Relaxed structures from a DFT study of these cases:
- the reaction Y(acac)2* + Hacac(g) → Y(acac)3* + H* (on O) at a top Y atom (originally bonded to 5 O) on bare bixbyite Y2O3(111)
- a top Y atom (originally bonded to 5 O) carrying 3 acac (the surface has 3 H on its O atoms) on bare bixbyite Y2O3(111)
- a top Y atom (originally bonded to 5 O) carrying 2 acac (the surface has 2 H on its O atoms) on bare bixbyite Y2O3(111)
- the etch reaction 1/2 Y2O3(s) + 3 Hacac(g) → Y(acac)3(g) + 1.5 H2O(g) of bulk Y2O3 (Ia-3)
- the reaction Y* + 3 Hacac(g) → Y vacancy holding 3 H + Y(acac)3(g) at a top Y atom (originally bonded to 5 O) on bare bixbyite Y2O3(111)
- the reaction Y(acac)3* + 3 H* (on O) → Y vacancy holding 3 H + Y(acac)3(g) at a top Y atom (originally bonded to 5 O) on bare bixbyite Y2O3(111)

They can include metastable forms and reference structures, such as a clean host or a free molecule. Learned potentials proposed many of the starting structures, and made any amorphous part.

A slab (C15H24O78Y48), relaxed in r2SCAN+rVV10 with the first 40 atoms held:
165
Lattice="14.9658 0 0 -7.4829 12.9608 0 0 0 27.5" pbc="T T F"
O -0.028 6.558 6
O -1.793 9.699 6
O 1.81 9.658 6
O 3.585 6.307 6.317
O -3.818 6.697 6.316
O 0.222 12.912 6.317
O 9.199 3.11 6.449
O 7.665 6.412 6.45
O 10.955 0.029 6.457
O 5.573 3.434 6.451
O 2.027 3.454 6.459
O 9.457 9.473 6.458
Y -0.003 8.639 6.75
Y 7.278 2.026 6.811
Y 9.565 5.29 6.811
Y 5.596 5.64 6.811
Y -1.866 5.791 6.893
Y 3.394 8.45 6.894
Y -1.538 11.675 6.894
Y 11.103 2.109 7.04
Y 3.754 2.286 7.041
Y 1.62 5.534 7.039
Y 7.582 8.562 7.041
Y -3.504 8.785 7.039
Y 1.873 11.597 7.039
Y 0.318 2.337 7.259
Y -5.621 11.512 7.259
Y 5.294 12.068 7.259
O 1.976 0.774 7.368
O 13.301 1.325 7.368
O 7.161 10.857 7.368
O 5.379 0.816 7.641
O 11.563 4.25 7.64
O 5.496 7.889 7.642
O -0.355 4.382 7.806
O 3.86 10.463 7.805
O -3.515 11.071 7.805
O -1.696 7.598 8.076
O 1.743 7.694 8.076
O -0.058 10.624 8.076
O 7.559 2.287 8.995
O 5.685 5.293 8.97
O 9.216 5.386 8.993
O 10.988 1.9 9.232
O 3.609 2.486 9.204
O 7.83 8.563 9.212
O 1.979 5.152 9.344
O -4.063 8.643 9.359
O -5.803 11.653 9.432
O 2.046 12.148 9.36
O 5.526 12.154 9.433
O 0.273 2.097 9.454
Y 2.152 0.883 9.808
Y 10.979 4.132 9.839
Y 5.866 7.427 9.807
Y 7.18 10.661 9.793
Y 5.612 1.339 9.857
Y 13.105 1.38 9.879
Y 0.005 4.329 9.992
Y -3.745 10.796 10.005
Y 3.729 10.818 10.005
Y 7.476 4.313 10.063
Y 3.934 4.497 10.189
Y 1.813 7.283 10.193
Y 9.371 7.278 10.249
Y -2.146 7.759 10.172
Y 0.297 10.921 10.2
Y 9.084 1.181 10.277
O -0.296 6.532 10.603
O 5.461 9.45 10.637
O 2.018 9.478 10.622
O -1.721 9.921 10.561
O -2 3.49 10.688
O -3.442 12.945 10.693
O 7.17 0.009 10.814
O 11.348 6.14 10.827
O 3.927 6.769 10.774
O 5.676 3.306 10.985
O 7.439 6.357 11.081
O 9.254 3.381 11.162
O 1.697 1.05 11.948
O 7.529 10.995 11.935
O 13.133 0.884 12.065
O 0.362 4.257 12.223
O -3.995 10.526 12.216
O 3.755 11.174 12.213
O 9.524 0.764 12.422
O 3.35 4.397 12.368
O 9.596 7.783 12.449
O 0.232 10.65 12.531
O 1.616 7.396 12.713
O -1.982 7.837 12.672
Y -1.885 10.056 12.748
Y -0.294 6.318 12.774
Y 5.61 9.911 12.846
Y -1.523 3.123 12.909
Y 3.779 6.562 12.938
Y 2.199 9.645 12.855
O 7.095 2.069 13.012
Y -3.671 6.384 12.961
Y -3.929 12.815 12.996
Y 1.904 2.857 13.137
Y 9.023 9.923 13.131
Y -0.022 12.878 13.116
Y 0.072 0.035 13.152
Y 5.393 3.4 13.182
Y 11.403 0.111 13.34
Y 7.63 6.644 13.333
Y 9.069 2.822 13.386
O 5.672 5.662 13.386
O 11.382 2.475 13.588
O 9.484 5.11 13.592
O -1.994 5.161 13.608
O 4.029 8.626 13.553
O -1.979 12.053 13.634
O 3.819 1.954 13.723
O 7.23 8.724 13.666
O 0.048 2.057 14.027
O -5.7 11.914 14.014
O 5.798 11.805 14.193
H 11.287 2.714 14.525
O 2.144 11.373 14.535
H 9.381 5.109 14.56
O 7.184 4.136 14.921
O 8.397 0.849 15.128
H 5.746 11.77 15.152
O 11.484 0.638 15.59
O 8.478 6.641 15.559
O 10 3.253 15.695
C 2.016 11.19 15.802
H 1.857 9.059 15.923
H 5.668 2.439 16.036
H 4.579 3.828 16.033
C 6.65 4.359 16.046
H 3.498 9.656 15.972
C 8.523 0.451 16.319
C 2.486 9.861 16.331
C 5.518 3.439 16.448
H 14.058 0.511 16.527
C 12.041 1.182 16.585
C 7.832 6.49 16.639
C 10.717 3.345 16.73
C 1.489 12.125 16.681
C 6.962 5.422 16.913
H 10.611 5.462 16.962
H 8.117 2.409 17.067
C 13.199 0.433 17.202
C 11.692 2.418 17.155
H 7.817 8.527 17.233
H 5.454 12.338 17.309
C 8.126 1.385 17.43
H 2.445 9.801 17.417
H 5.382 3.378 17.528
C 10.504 4.57 17.585
C 8.032 7.555 17.684
H 1.485 11.876 17.735
H 7.118 1.119 17.762
H 9.472 4.569 17.945
H 6.439 5.446 17.86
H 12.253 2.701 18.036
H 9.084 7.566 17.98
H 13.496 0.828 18.172
H 8.793 1.292 18.287
H 11.187 4.627 18.43
H 7.413 7.414 18.568

A slab (C15H24O78Y48), relaxed in r2SCAN+rVV10 with the first 40 atoms held:
165
Lattice="14.9658 0 0 -7.4829 12.9608 0 0 0 27.5" pbc="T T F"
O -0.028 6.558 6
O -1.793 9.699 6
O 1.81 9.658 6
O 3.585 6.307 6.317
O -3.818 6.697 6.316
O 0.222 12.912 6.317
O 9.199 3.11 6.449
O 7.665 6.412 6.45
O 10.955 0.029 6.457
O 5.573 3.434 6.451
O 2.027 3.454 6.459
O 9.457 9.473 6.458
Y -0.003 8.639 6.75
Y 7.278 2.026 6.811
Y 9.565 5.29 6.811
Y 5.596 5.64 6.811
Y -1.866 5.791 6.893
Y 3.394 8.45 6.894
Y -1.538 11.675 6.894
Y 11.103 2.109 7.04
Y 3.754 2.286 7.041
Y 1.62 5.534 7.039
Y 7.582 8.562 7.041
Y -3.504 8.785 7.039
Y 1.873 11.597 7.039
Y 0.318 2.337 7.259
Y -5.621 11.512 7.259
Y 5.294 12.068 7.259
O 1.976 0.774 7.368
O 13.301 1.325 7.368
O 7.161 10.857 7.368
O 5.379 0.816 7.641
O 11.563 4.25 7.64
O 5.496 7.889 7.642
O -0.355 4.382 7.806
O 3.86 10.463 7.805
O -3.515 11.071 7.805
O -1.696 7.598 8.076
O 1.743 7.694 8.076
O -0.058 10.624 8.076
O 7.56 2.29 8.996
O 5.687 5.293 8.971
O 9.215 5.386 8.993
O 10.988 1.9 9.231
O 3.608 2.486 9.204
O 7.83 8.563 9.211
O 1.979 5.152 9.344
O -4.063 8.643 9.359
O -5.803 11.653 9.432
O 2.046 12.148 9.361
O 5.526 12.154 9.433
O 0.273 2.097 9.454
Y 2.152 0.883 9.808
Y 10.979 4.132 9.837
Y 5.866 7.427 9.806
Y 7.18 10.661 9.792
Y 5.611 1.342 9.856
Y 13.105 1.381 9.878
Y 0.006 4.329 9.992
Y -3.744 10.797 10.004
Y 3.729 10.817 10.005
Y 7.475 4.314 10.068
Y 3.935 4.497 10.19
Y 1.812 7.282 10.194
Y 9.37 7.278 10.249
Y -2.148 7.757 10.173
Y 0.297 10.92 10.2
Y 9.084 1.182 10.275
O -0.297 6.532 10.604
O 2.018 9.477 10.622
O 5.462 9.45 10.638
O -1.72 9.919 10.562
O -2 3.49 10.687
O -3.442 12.945 10.692
O 7.17 0.01 10.81
O 11.345 6.138 10.83
O 3.928 6.769 10.775
O 5.674 3.306 10.986
O 7.439 6.361 11.08
O 9.26 3.383 11.162
O 1.697 1.051 11.947
O 7.529 10.998 11.934
O 13.133 0.885 12.065
O 0.361 4.258 12.223
O -3.995 10.526 12.215
O 3.754 11.173 12.214
O 9.526 0.762 12.421
O 3.35 4.398 12.371
O 9.594 7.782 12.453
O 0.232 10.651 12.532
O 1.616 7.394 12.713
O -1.989 7.833 12.674
Y -1.885 10.054 12.749
Y -0.296 6.318 12.774
Y 5.61 9.914 12.846
Y -1.522 3.122 12.908
Y 3.781 6.562 12.94
Y 2.198 9.642 12.855
O 7.102 2.078 13.004
Y -3.677 6.377 12.963
Y -3.929 12.816 12.993
Y 1.905 2.858 13.136
Y 9.024 9.928 13.129
Y -0.028 12.88 13.11
Y 0.073 0.038 13.152
Y 5.393 3.4 13.189
Y 11.404 0.11 13.337
Y 7.628 6.655 13.333
Y 9.075 2.816 13.385
O 5.677 5.663 13.384
O 11.387 2.475 13.595
O 9.464 5.107 13.606
O -1.996 5.159 13.607
O 4.031 8.626 13.552
O -1.981 12.052 13.632
O 3.818 1.952 13.724
O 7.232 8.733 13.672
O 0.049 2.059 14.026
O -5.698 11.917 14.011
O 5.8 11.807 14.194
H 11.291 2.703 14.533
O 2.144 11.351 14.549
H 9.354 5.11 14.574
O 7.1 4.09 14.978
O 8.379 0.819 15.12
H 5.741 11.77 15.152
O 11.463 0.624 15.582
O 8.432 6.601 15.568
O 9.965 3.221 15.689
C 2.01 11.174 15.815
H 3.442 9.586 15.936
H 1.775 9.059 16.01
H 5.476 2.489 16.079
H 4.463 3.936 16.087
C 6.555 4.361 16.084
C 8.483 0.425 16.314
C 2.464 9.842 16.352
C 5.383 3.495 16.493
H 13.971 0.429 16.631
C 11.966 1.134 16.622
C 7.774 6.482 16.645
C 1.476 12.112 16.688
C 10.633 3.291 16.759
C 6.886 5.436 16.933
H 10.52 5.402 17.027
H 8.039 2.376 17.052
C 11.585 2.352 17.21
H 7.75 8.529 17.199
C 13.087 0.361 17.275
C 8.015 1.348 17.406
H 2.487 9.813 17.439
H 5.32 12.27 17.36
H 5.255 3.44 17.574
C 10.382 4.498 17.627
H 6.98 1.091 17.652
C 7.976 7.568 17.667
H 1.463 11.866 17.742
H 9.334 4.495 17.939
H 6.351 5.493 17.872
H 9.031 7.593 17.953
H 12.099 2.611 18.126
H 13.355 0.741 18.259
H 8.611 1.241 18.312
H 11.025 4.538 18.504
H 7.366 7.439 18.559

A slab (C15H24O78Y48), relaxed in r2SCAN+rVV10 with the first 40 atoms held:
165
Lattice="14.9658 0 0 -7.4829 12.9608 0 0 0 27.5" pbc="T T F"
O -0.028 6.558 6
O -1.793 9.699 6
O 1.81 9.658 6
O 3.585 6.307 6.317
O -3.818 6.697 6.316
O 0.222 12.912 6.317
O 9.199 3.11 6.449
O 7.665 6.412 6.45
O 10.955 0.029 6.457
O 5.573 3.434 6.451
O 2.027 3.454 6.459
O 9.457 9.473 6.458
Y -0.003 8.639 6.75
Y 7.278 2.026 6.811
Y 9.565 5.29 6.811
Y 5.596 5.64 6.811
Y -1.866 5.791 6.893
Y 3.394 8.45 6.894
Y -1.538 11.675 6.894
Y 11.103 2.109 7.04
Y 3.754 2.286 7.041
Y 1.62 5.534 7.039
Y 7.582 8.562 7.041
Y -3.504 8.785 7.039
Y 1.873 11.597 7.039
Y 0.318 2.337 7.259
Y -5.621 11.512 7.259
Y 5.294 12.068 7.259
O 1.976 0.774 7.368
O 13.301 1.325 7.368
O 7.161 10.857 7.368
O 5.379 0.816 7.641
O 11.563 4.25 7.64
O 5.496 7.889 7.642
O -0.355 4.382 7.806
O 3.86 10.463 7.805
O -3.515 11.071 7.805
O -1.696 7.598 8.076
O 1.743 7.694 8.076
O -0.058 10.624 8.076
O 7.569 2.258 8.988
O 5.678 5.278 8.961
O 9.208 5.365 8.979
O 11.003 1.911 9.23
O 3.618 2.486 9.199
O 7.814 8.562 9.205
O 1.987 5.132 9.346
O -4.063 8.656 9.333
O -5.814 11.671 9.427
O 2.045 12.13 9.387
O 0.253 2.088 9.459
O 5.525 12.151 9.464
Y 2.145 0.883 9.804
Y 5.611 1.32 9.841
Y 11.015 4.189 9.827
Y 5.872 7.427 9.799
Y 7.203 10.654 9.842
Y 13.084 1.379 9.911
Y -0.003 4.317 9.991
Y 7.466 4.305 10.005
Y -3.744 10.799 9.998
Y 3.729 10.797 10.017
Y 3.933 4.486 10.178
Y 1.822 7.262 10.193
Y 9.392 7.287 10.213
Y -2.148 7.756 10.188
Y 0.253 10.896 10.237
Y 9.114 1.176 10.259
O -0.265 6.501 10.562
O 2 9.464 10.641
O -1.758 9.947 10.592
O 4.039 0.019 10.678
O -2.014 3.487 10.723
O 5.462 9.432 10.662
O 3.951 6.75 10.792
O 7.204 0.033 10.882
O 11.33 6.185 10.856
O 5.692 3.272 10.993
O 9.251 3.361 11.106
O 7.406 6.315 11.074
O 1.669 1.058 11.946
O 7.548 10.962 11.986
H 9.618 4.806 12.071
O 12.981 0.968 12.162
O 0.285 4.224 12.244
O -4.047 10.636 12.16
O 9.513 7.847 12.307
O 3.734 11.135 12.254
O 9.6 0.874 12.448
O 3.335 4.389 12.352
O -1.88 7.827 12.5
O 0.186 10.612 12.569
Y -0.317 6.321 12.738
O 1.642 7.343 12.707
Y 2.166 9.599 12.857
Y 5.676 9.839 12.879
Y -2.027 10.032 12.858
Y -1.577 3.167 12.96
O 9.595 5.078 13.008
Y 3.814 6.544 12.954
Y -3.948 12.836 12.982
Y 1.85 2.856 13.141
Y -0.01 12.844 13.126
O 7.089 2.092 13.212
Y 5.324 3.376 13.152
Y -3.711 6.729 13.164
Y -7.404 12.956 13.171
Y 7.709 6.582 13.28
Y 9.168 9.864 13.275
Y 11.383 0.007 13.379
Y 9.043 2.848 13.373
O 5.704 5.568 13.523
O -2.06 5.227 13.622
O 4.019 8.604 13.584
O -1.974 12.114 13.621
O 7.277 8.642 13.734
O 3.766 1.978 13.755
O -0.01 2.068 14.02
O -5.691 11.964 14.045
O 5.86 11.733 14.161
O -3.674 8.931 14.316
O 11.337 2.401 14.411
O 1.94 11.485 14.476
O 7.919 4.377 14.934
O 8.761 1.132 15.15
O 9.391 6.771 15.084
H 5.661 11.72 15.102
H -3.673 8.923 15.276
H 11.919 4.822 15.374
H 10.192 4.553 15.488
H 1.004 9.23 15.641
C 11.401 2.802 15.656
C 1.634 11.266 15.704
O 4.151 12.833 15.714
C 11.152 4.247 15.913
H 2.744 9.448 15.869
C 7.381 4.823 15.989
H 5.294 4.605 16.068
H 6.169 3.063 16.171
C 8.848 6.836 16.228
C 1.761 9.837 16.157
C 8.632 0.661 16.312
C 6.164 4.102 16.505
C 1.212 12.24 16.601
C 11.807 0.587 16.73
C 11.685 1.988 16.742
C 7.827 5.972 16.669
H 9.104 8.901 16.673
H 11.159 4.48 16.977
C 9.314 7.936 17.144
H 8.64 2.623 17.173
H 1.611 9.71 17.228
H 10.397 7.86 17.267
C 8.379 1.605 17.458
H 6.063 4.147 17.59
H 7.343 6.213 17.607
H 1.011 11.933 17.619
H 7.317 1.573 17.716
H 11.77 2.481 17.7
H 5.651 12.385 17.912
C 4.658 12.832 18.011
H 8.84 7.908 18.123
H 3.948 12.016 18.157
H 8.941 1.313 18.345
H 12.139 0.528 18.879

A slab (C15H24O78Y48), relaxed in r2SCAN+rVV10 with the first 40 atoms held:
165
Lattice="14.9658 0 0 -7.4829 12.9608 0 0 0 27.5" pbc="T T F"
O -0.028 6.558 6
O -1.793 9.699 6
O 1.81 9.658 6
O 3.585 6.307 6.317
O -3.818 6.697 6.316
O 0.222 12.912 6.317
O 9.199 3.11 6.449
O 7.665 6.412 6.45
O 10.955 0.029 6.457
O 5.573 3.434 6.451
O 2.027 3.454 6.459
O 9.457 9.473 6.458
Y -0.003 8.639 6.75
Y 7.278 2.026 6.811
Y 9.565 5.29 6.811
Y 5.596 5.64 6.811
Y -1.866 5.791 6.893
Y 3.394 8.45 6.894
Y -1.538 11.675 6.894
Y 11.103 2.109 7.04
Y 3.754 2.286 7.041
Y 1.62 5.534 7.039
Y 7.582 8.562 7.041
Y -3.504 8.785 7.039
Y 1.873 11.597 7.039
Y 0.318 2.337 7.259
Y -5.621 11.512 7.259
Y 5.294 12.068 7.259
O 1.976 0.774 7.368
O 13.301 1.325 7.368
O 7.161 10.857 7.368
O 5.379 0.816 7.641
O 11.563 4.25 7.64
O 5.496 7.889 7.642
O -0.355 4.382 7.806
O 3.86 10.463 7.805
O -3.515 11.071 7.805
O -1.696 7.598 8.076
O 1.743 7.694 8.076
O -0.058 10.624 8.076
O 7.557 2.258 8.978
O 5.669 5.279 8.957
O 9.209 5.382 8.978
O 11.009 1.906 9.226
O 3.619 2.486 9.202
O 7.81 8.563 9.206
O 1.984 5.133 9.347
O -4.07 8.662 9.351
O -5.81 11.67 9.434
O 2.048 12.124 9.371
O 0.256 2.086 9.46
O 5.536 12.148 9.468
Y 2.152 0.886 9.802
Y 5.62 1.33 9.846
Y 5.864 7.414 9.796
Y 7.216 10.646 9.841
Y 13.084 1.384 9.907
Y 10.986 4.19 9.857
Y -0.004 4.317 9.991
Y 7.475 4.309 10.005
Y -3.732 10.801 9.997
Y 3.725 10.805 9.997
Y 9.112 1.178 10.243
Y 3.935 4.487 10.185
Y 1.816 7.265 10.186
Y 9.365 7.284 10.234
Y -2.142 7.764 10.188
Y 0.259 10.9 10.233
O -0.266 6.497 10.562
O 2.012 9.47 10.641
O -1.748 9.95 10.599
O 4.048 0.014 10.679
O 12.948 3.487 10.733
O 5.459 9.437 10.652
O 11.326 6.204 10.842
O 3.936 6.761 10.78
O 7.211 0.024 10.866
O 5.693 3.287 10.99
O 9.24 3.335 11.056
O 7.396 6.312 11.058
O 1.69 1.05 11.947
O 7.574 10.873 12.019
O 13.02 0.956 12.161
O 0.309 4.216 12.243
O -4.009 10.622 12.177
O 3.768 11.142 12.246
O 9.643 0.881 12.414
O 3.341 4.397 12.361
O 9.416 7.837 12.361
O -1.871 7.82 12.495
O 0.205 10.612 12.567
Y -0.313 6.322 12.741
O 1.634 7.372 12.716
Y 5.61 9.907 12.818
Y 3.802 6.55 12.94
Y 2.165 9.605 12.853
Y -1.985 10.013 12.86
Y -1.543 3.154 12.96
Y -3.896 12.855 12.977
O 7.136 2.089 13.111
Y 1.885 2.855 13.138
Y -3.738 6.589 13.068
Y 0.026 12.883 13.116
Y 5.391 3.399 13.166
Y -7.374 12.952 13.176
Y 9.096 2.97 13.258
O 9.568 5.131 13.264
Y 7.786 6.408 13.304
Y -5.695 9.882 13.3
Y 11.387 0.043 13.37
O 5.689 5.634 13.428
O -2.035 5.2 13.609
O 4.052 8.622 13.587
O -1.939 12.108 13.623
O 3.815 1.987 13.738
O 0.027 2.046 14.026
O 7.235 8.683 13.955
O -5.643 11.971 14.041
O 5.884 11.726 14.161
O -3.756 8.816 14.34
O 11.34 2.466 14.379
O 2.004 11.508 14.448
O 7.455 4.283 14.815
H 7.014 8.526 14.878
H 5.62 11.777 15.086
O 8.775 1.162 15.151
H -3.703 8.822 15.3
H 10.167 4.628 15.388
H 11.888 4.913 15.439
C 11.4 2.881 15.617
O 8.534 6.831 15.56
H 1.002 9.26 15.586
C 1.686 11.278 15.674
O 4.229 12.92 15.694
H 2.749 9.426 15.81
H 6.205 2.343 15.918
C 11.086 4.313 15.896
H 5.021 3.65 16.013
C 7.038 4.323 16.013
C 1.778 9.839 16.106
C 8.72 0.675 16.309
C 5.993 3.305 16.392
C 1.288 12.246 16.582
C 11.925 0.693 16.692
C 11.761 2.087 16.697
C 8.241 6.398 16.707
H 11.014 4.507 16.964
C 7.456 5.257 16.971
H 8.713 2.631 17.209
H 1.628 9.701 17.175
C 8.576 1.591 17.499
H 5.881 3.18 17.468
H 11.859 2.588 17.65
H 1.106 11.932 17.602
H 9.855 7.178 17.848
H 8.463 8.242 17.77
H 5.881 12.57 17.81
H 7.578 1.467 17.928
C 8.762 7.197 17.877
C 12.354 0.001 17.957
H 7.137 5.096 17.993
H 4.214 12.109 18.139
H 9.296 1.329 18.275
H 12.361 0.661 18.822
H 8.427 6.817 18.84

A slab (C15H24O78Y48), relaxed in r2SCAN+rVV10 with the first 40 atoms held:
165
Lattice="14.9658 0 0 -7.4829 12.9608 0 0 0 27.5" pbc="T T F"
O -0.028 6.558 6
O -1.793 9.699 6
O 1.81 9.658 6
O 3.585 6.307 6.317
O -3.818 6.697 6.316
O 0.222 12.912 6.317
O 9.199 3.11 6.449
O 7.665 6.412 6.45
O 10.955 0.029 6.457
O 5.573 3.434 6.451
O 2.027 3.454 6.459
O 9.457 9.473 6.458
Y -0.003 8.639 6.75
Y 7.278 2.026 6.811
Y 9.565 5.29 6.811
Y 5.596 5.64 6.811
Y -1.866 5.791 6.893
Y 3.394 8.45 6.894
Y -1.538 11.675 6.894
Y 11.103 2.109 7.04
Y 3.754 2.286 7.041
Y 1.62 5.534 7.039
Y 7.582 8.562 7.041
Y -3.504 8.785 7.039
Y 1.873 11.597 7.039
Y 0.318 2.337 7.259
Y -5.621 11.512 7.259
Y 5.294 12.068 7.259
O 1.976 0.774 7.368
O 13.301 1.325 7.368
O 7.161 10.857 7.368
O 5.379 0.816 7.641
O 11.563 4.25 7.64
O 5.496 7.889 7.642
O -0.355 4.382 7.806
O 3.86 10.463 7.805
O -3.515 11.071 7.805
O -1.696 7.598 8.076
O 1.743 7.694 8.076
O -0.058 10.624 8.076
O 7.568 2.258 8.988
O 5.678 5.278 8.962
O 9.208 5.365 8.979
O 11.003 1.911 9.23
O 3.618 2.486 9.199
O 7.814 8.562 9.205
O 1.988 5.132 9.346
O -4.063 8.656 9.333
O -5.814 11.671 9.427
O 2.044 12.13 9.387
O 0.253 2.088 9.459
O 5.525 12.151 9.464
Y 2.145 0.883 9.804
Y 5.61 1.32 9.842
Y 11.015 4.189 9.827
Y 5.871 7.427 9.799
Y 7.202 10.654 9.842
Y 13.084 1.379 9.912
Y -0.003 4.317 9.991
Y 7.466 4.305 10.006
Y -3.744 10.799 9.998
Y 3.73 10.797 10.017
Y 3.933 4.486 10.178
Y 1.822 7.262 10.193
Y 9.392 7.287 10.213
Y -2.148 7.755 10.189
Y 0.254 10.895 10.236
Y 9.115 1.176 10.259
O -0.265 6.501 10.562
O 2 9.463 10.641
O -1.758 9.946 10.591
O 4.039 0.019 10.677
O -2.014 3.487 10.723
O 5.462 9.432 10.663
O 3.951 6.75 10.793
O 7.204 0.033 10.882
O 11.33 6.185 10.856
O 5.692 3.272 10.994
O 9.251 3.361 11.106
O 7.405 6.315 11.074
O 1.669 1.057 11.945
O 7.547 10.963 11.986
H 9.615 4.804 12.07
O 12.979 0.968 12.162
O 0.285 4.224 12.244
O -4.048 10.637 12.159
O 9.513 7.848 12.307
O 3.734 11.135 12.254
O 9.6 0.875 12.448
O 3.335 4.389 12.353
O -1.88 7.827 12.5
O 0.186 10.611 12.569
Y -0.318 6.321 12.738
O 1.642 7.342 12.707
Y 2.166 9.599 12.857
Y 5.676 9.839 12.88
Y -2.028 10.032 12.856
Y -1.577 3.167 12.96
O 9.592 5.077 13.007
Y 3.815 6.544 12.954
Y -3.949 12.836 12.982
Y 1.85 2.856 13.141
Y -0.01 12.844 13.124
O 7.09 2.093 13.216
Y 5.323 3.376 13.153
Y -3.712 6.729 13.165
Y -7.405 12.956 13.172
Y 7.709 6.583 13.28
Y 9.168 9.865 13.275
Y 11.381 0.007 13.381
Y 9.043 2.848 13.375
O 5.705 5.567 13.525
O -2.061 5.227 13.621
O 4.02 8.604 13.585
O -1.973 12.113 13.62
O 7.277 8.643 13.736
O 3.765 1.978 13.753
O -0.011 2.069 14.02
O -5.691 11.965 14.044
O 5.859 11.734 14.161
O -3.673 8.935 14.314
O 11.34 2.398 14.413
O 1.94 11.489 14.473
O 7.922 4.382 14.945
O 8.767 1.138 15.148
O 9.407 6.773 15.075
H 5.662 11.72 15.103
H -3.666 8.928 15.274
H 11.919 4.819 15.372
H 10.192 4.547 15.496
H 0.965 9.244 15.621
C 11.405 2.799 15.658
C 1.62 11.27 15.697
O 4.147 12.828 15.717
C 11.155 4.243 15.916
H 2.707 9.437 15.866
C 7.392 4.839 15.999
H 5.304 4.638 16.096
C 1.726 9.838 16.146
H 6.169 3.091 16.203
C 8.87 6.847 16.222
C 8.628 0.666 16.308
C 6.173 4.132 16.529
C 1.197 12.244 16.594
C 11.805 0.582 16.733
C 11.688 1.984 16.743
C 7.847 5.991 16.671
H 9.136 8.914 16.658
H 11.167 4.477 16.979
C 9.345 7.949 17.13
H 8.629 2.628 17.171
H -4.538 7.87 17.249
H 1.566 9.708 17.215
C 8.372 1.609 17.455
H 6.084 4.185 17.615
H 7.367 6.239 17.608
H 0.983 11.935 17.609
H 7.31 1.572 17.714
H 11.776 2.477 17.701
H 5.566 12.266 17.891
C 4.637 12.826 18.018
H 8.875 7.925 18.111
H 3.847 12.097 18.215
H 8.937 1.317 18.341
H 12.223 0.538 18.867

A slab (H3O72Y47), relaxed in r2SCAN+rVV10 with the first 40 atoms held:
122
Lattice="14.9658 0 0 -7.4829 12.9608 0 0 0 27.5" pbc="T T F"
O -0.028 6.558 6
O -1.793 9.699 6
O 1.81 9.658 6
O 3.585 6.307 6.317
O -3.818 6.697 6.316
O 0.222 12.912 6.317
O 9.199 3.11 6.449
O 7.665 6.412 6.45
O 10.955 0.029 6.457
O 5.573 3.434 6.451
O 2.027 3.454 6.459
O 9.457 9.473 6.458
Y -0.003 8.639 6.75
Y 7.278 2.026 6.811
Y 9.565 5.29 6.811
Y 5.596 5.64 6.811
Y -1.866 5.791 6.893
Y 3.394 8.45 6.894
Y -1.538 11.675 6.894
Y 11.103 2.109 7.04
Y 3.754 2.286 7.041
Y 1.62 5.534 7.039
Y 7.582 8.562 7.041
Y -3.504 8.785 7.039
Y 1.873 11.597 7.039
Y 0.318 2.337 7.259
Y -5.621 11.512 7.259
Y 5.294 12.068 7.259
O 1.976 0.774 7.368
O 13.301 1.325 7.368
O 7.161 10.857 7.368
O 5.379 0.816 7.641
O 11.563 4.25 7.64
O 5.496 7.889 7.642
O -0.355 4.382 7.806
O 3.86 10.463 7.805
O -3.515 11.071 7.805
O -1.696 7.598 8.076
O 1.743 7.694 8.076
O -0.058 10.624 8.076
O 7.541 2.27 8.987
O 5.666 5.279 8.975
O 9.21 5.441 8.97
O 11.004 1.893 9.224
O 3.628 2.482 9.216
O 7.822 8.573 9.214
O 0.29 2.111 9.442
O 2.005 5.129 9.355
O -4.046 8.655 9.361
O -5.801 11.646 9.436
O 2.033 12.152 9.367
O 5.51 12.159 9.443
Y 2.14 0.871 9.827
Y 5.594 1.336 9.814
Y 13.121 1.412 9.838
Y 10.987 4.151 9.829
Y 5.845 7.454 9.799
Y 7.169 10.664 9.829
Y -0.006 4.317 10.004
Y 7.514 4.298 10.028
Y -3.741 10.8 10.012
Y 3.732 10.817 10.016
Y 3.955 4.479 10.202
Y 1.827 7.228 10.193
Y 9.383 7.302 10.225
Y -2.129 7.769 10.183
Y 0.32 10.948 10.19
Y 9.135 1.237 10.346
O -0.291 6.523 10.602
O 1.974 9.443 10.595
O -1.683 9.946 10.596
O -2.002 3.51 10.688
O 5.445 9.459 10.664
O -3.441 12.938 10.68
O 11.352 6.168 10.815
O 3.958 6.74 10.823
O 7.135 0.059 10.855
O 9.269 3.414 11.006
O 5.747 3.24 11.068
O 7.397 6.374 11.061
O 1.682 1.012 11.951
O 13.158 0.962 11.989
O 7.539 10.959 11.958
O 0.353 4.244 12.232
O -3.985 10.508 12.224
O 3.655 11.078 12.242
O 9.486 0.518 12.408
O 3.389 4.377 12.387
O 9.586 7.793 12.436
O 1.658 7.3 12.67
O -1.977 7.839 12.673
O 0.304 10.677 12.684
H 9.334 4.385 12.832
Y -0.309 6.288 12.775
Y 2.192 9.516 12.773
Y -1.878 10.064 12.773
Y -1.561 3.092 12.972
Y 11.261 6.366 12.951
Y 3.834 6.528 12.99
Y 5.6 9.979 12.98
Y -3.977 12.792 12.99
Y -0.042 12.921 13.006
Y 1.865 2.818 13.123
Y 9.015 9.912 13.144
Y 11.536 0.128 13.17
Y 5.316 3.375 13.199
Y 7.632 6.622 13.197
Y 7.475 12.934 13.286
O 9.378 5.144 13.449
H 8.006 2.525 13.501
O -2.032 5.153 13.577
O 5.738 5.529 13.592
O 4.006 8.586 13.592
O -1.98 12.089 13.581
O 3.801 1.925 13.716
O 7.148 2.119 13.681
O 7.251 8.666 13.717
O 0.05 2.059 14.025
O -5.696 11.884 14.034
O 5.679 11.899 14.031
O 11.628 2.192 14.07
H 10.963 2.761 14.461
